Relaxed structures: Y2S2Se

Films of Y2S2Se were cut with (010) or (100) faces. Each has the bulk's composition, and bare surfaces. Indices refer to the conventional cell of the ordered crystal (Immm). The in-plane lattice was held at the bulk's, and all atoms relaxed.

Y2S2Se (Immm), relaxed in LDA (CP2K):
{"group": "Immm", "cell": {"a": 3.933, "b": 5.28, "c": 12.372}, "sites": [["S", "4j", 0, 0.5, 0.1923], ["Se", "2b", 0, 0.5, 0.5], ["Y", "4i", 0, 0, 0.1614]]}

The (010) surface of Y2S2Se (Immm), 10.7 Å film, relaxed in HSE06 (our DFT code):
20
Lattice="12.7752 0 0 0 4.03 0 0 0 20.9985" pbc="T T F"
Se 6.388 0 6.143
S 2.665 0 6.432
S 10.11 0 6.432
Y 4.34 2.015 6.654
Y 8.435 2.015 6.654
Y 2.053 0 9.04
Y 10.722 0 9.04
Se 0 2.015 9.084
S 3.905 2.015 9.223
S 8.87 2.015 9.223
S 2.482 0 11.776
S 10.293 0 11.776
Se 6.388 0 11.915
Y 4.334 2.015 11.958
Y 8.441 2.015 11.958
Y 2.047 0 14.345
Y 10.728 0 14.345
S 3.723 2.015 14.567
S 9.053 2.015 14.567
Se 0 2.015 14.855

The (010) surface of Y2S2Se (Immm), 10.7 Å film, relaxed in PBEsol (our DFT code):
20
Lattice="12.5711 0 0 0 3.9857 0 0 0 20.9985" pbc="T T F"
Se 6.286 0 6.155
S 2.586 0 6.46
S 9.985 0 6.46
Y 4.265 1.993 6.672
Y 8.306 1.993 6.672
Y 2.028 0 9.058
Y 10.543 0 9.058
Se 0 1.993 9.109
S 3.879 1.993 9.23
S 8.692 1.993 9.23
S 2.407 0 11.769
S 10.165 0 11.769
Se 6.286 0 11.889
Y 4.258 1.993 11.941
Y 8.314 1.993 11.941
Y 2.021 0 14.326
Y 10.551 0 14.326
S 3.7 1.993 14.539
S 8.871 1.993 14.539
Se 0 1.993 14.843

The (010) surface of Y2S2Se (Immm), 10.7 Å film, relaxed in r2SCAN (our DFT code):
20
Lattice="12.7449 0 0 0 4.036 0 0 0 20.9985" pbc="T T F"
Se 6.372 0 6.142
S 2.638 0 6.423
S 10.107 0 6.423
Y 4.323 2.018 6.637
Y 8.422 2.018 6.637
Y 2.05 0 9.042
Y 10.695 0 9.042
Se 0 2.018 9.086
S 3.914 2.018 9.215
S 8.831 2.018 9.215
S 2.458 0 11.783
S 10.286 0 11.783
Se 6.372 0 11.913
Y 4.322 2.018 11.957
Y 8.423 2.018 11.957
Y 2.049 0 14.361
Y 10.696 0 14.361
S 3.735 2.018 14.575
S 9.01 2.018 14.575
Se 0 2.018 14.856

The (010) surface of Y2S2Se (Immm), 10.7 Å film, relaxed in LDA (CP2K):
20
Lattice="12.372 0 0 0 3.9333 0 0 0 20.9985" pbc="T T F"
Se 6.186 0 6.177
S 2.516 0 6.505
S 9.856 0 6.505
Y 4.191 1.967 6.705
Y 8.181 1.967 6.705
Y 1.998 0 9.08
Y 10.373 0 9.08
Se 0 1.967 9.159
S 3.84 1.967 9.238
S 8.532 1.967 9.238
S 2.346 0 11.761
Se 6.186 0 11.84
S 10.026 0 11.761
Y 4.187 1.967 11.918
Y 8.184 1.967 11.918
Y 1.995 0 14.294
Y 10.377 0 14.294
S 3.67 1.967 14.494
S 8.702 1.967 14.494
Se 0 1.967 14.822

The (100) surface of Y2S2Se (Immm), 12.0 Å film, relaxed in HSE06 (our DFT code):
30
Lattice="12.7752 0 0 0 5.3646 0 0 0 22.9642" pbc="T T F"
S 3.97 0 6.325
S 8.805 0 6.325
Se 0 0 6.529
Y 4.233 2.682 6.682
Y 8.542 2.682 6.682
Y 1.978 0 8.289
Y 10.797 0 8.289
Se 6.388 2.682 8.389
S 2.508 2.682 8.511
S 10.267 2.682 8.511
S 3.871 0 10.448
S 8.904 0 10.448
Se 0 0 10.468
Y 4.337 2.682 10.594
Y 8.438 2.682 10.594
Y 2.051 0 12.371
Y 10.724 0 12.371
S 2.517 2.682 12.516
Se 6.388 2.682 12.497
S 10.259 2.682 12.516
S 3.88 0 14.453
S 8.895 0 14.453
Se 0 0 14.575
Y 4.409 2.682 14.675
Y 8.366 2.682 14.675
Y 2.155 0 16.282
Y 10.62 0 16.282
Se 6.388 2.682 16.435
S 2.418 2.682 16.639
S 10.358 2.682 16.639

The (100) surface of Y2S2Se (Immm), 12.0 Å film, relaxed in PBEsol (our DFT code):
30
Lattice="12.5711 0 0 0 5.3323 0 0 0 22.9642" pbc="T T F"
S 3.935 0 6.392
S 8.636 0 6.392
Se 0 0 6.579
Y 4.168 2.666 6.727
Y 8.403 2.666 6.727
Y 1.969 0 8.338
Y 10.602 0 8.338
Se 6.286 2.666 8.446
S 2.44 2.666 8.54
S 10.131 2.666 8.54
Se 0 0 10.463
S 3.848 0 10.466
S 8.723 0 10.466
Y 4.262 2.666 10.601
Y 8.309 2.666 10.601
Y 2.023 0 12.364
Y 10.548 0 12.364
S 2.437 2.666 12.498
Se 6.286 2.666 12.502
S 10.134 2.666 12.498
S 3.845 0 14.424
S 8.726 0 14.424
Se 0 0 14.518
Y 4.317 2.666 14.626
Y 8.254 2.666 14.626
Y 2.117 0 16.237
Y 10.454 0 16.237
Se 6.286 2.666 16.385
S 2.351 2.666 16.572
S 10.22 2.666 16.572

The (100) surface of Y2S2Se (Immm), 12.0 Å film, relaxed in r2SCAN (our DFT code):
30
Lattice="12.7449 0 0 0 5.3796 0 0 0 22.9642" pbc="T T F"
S 3.978 0 6.321
S 8.767 0 6.321
Se 0 0 6.521
Y 4.227 2.69 6.673
Y 8.518 2.69 6.673
Y 1.981 0 8.286
Y 10.764 0 8.286
Se 6.372 2.69 8.396
S 2.489 2.69 8.502
S 10.255 2.69 8.502
Se 0 0 10.459
S 3.882 0 10.451
S 8.863 0 10.451
Y 4.325 2.69 10.592
Y 8.42 2.69 10.592
Y 2.048 0 12.373
Y 10.697 0 12.373
S 2.491 2.69 12.513
Se 6.372 2.69 12.505
S 10.254 2.69 12.513
S 3.883 0 14.462
S 8.862 0 14.462
Se 0 0 14.568
Y 4.392 2.69 14.678
Y 8.353 2.69 14.678
Y 2.146 0 16.292
Y 10.599 0 16.292
Se 6.372 2.69 16.444
S 2.394 2.69 16.643
S 10.35 2.69 16.643

The (100) surface of Y2S2Se (Immm), 12.0 Å film, relaxed in LDA (CP2K):
30
Lattice="12.372 0 0 0 5.2804 0 0 0 22.9642" pbc="T T F"
S 3.898 0 6.47
S 8.474 0 6.47
Se 0 0 6.63
Y 4.112 2.64 6.783
Y 8.26 2.64 6.783
Y 1.944 0 8.382
Y 10.428 0 8.382
Se 6.186 2.64 8.499
S 2.392 2.64 8.576
S 9.98 2.64 8.576
Se 0 0 10.464
S 3.81 0 10.483
S 8.562 0 10.483
Y 4.194 2.64 10.612
Y 8.178 2.64 10.612
Y 1.992 0 12.352
Y 10.38 0 12.352
S 2.376 2.64 12.482
Se 6.186 2.64 12.5
S 9.996 2.64 12.482
S 3.794 0 14.389
S 8.578 0 14.389
Se 0 0 14.465
Y 4.242 2.64 14.582
Y 8.13 2.64 14.582
Y 2.074 0 16.181
Y 10.298 0 16.181
Se 6.186 2.64 16.334
S 2.288 2.64 16.494
S 10.084 2.64 16.494
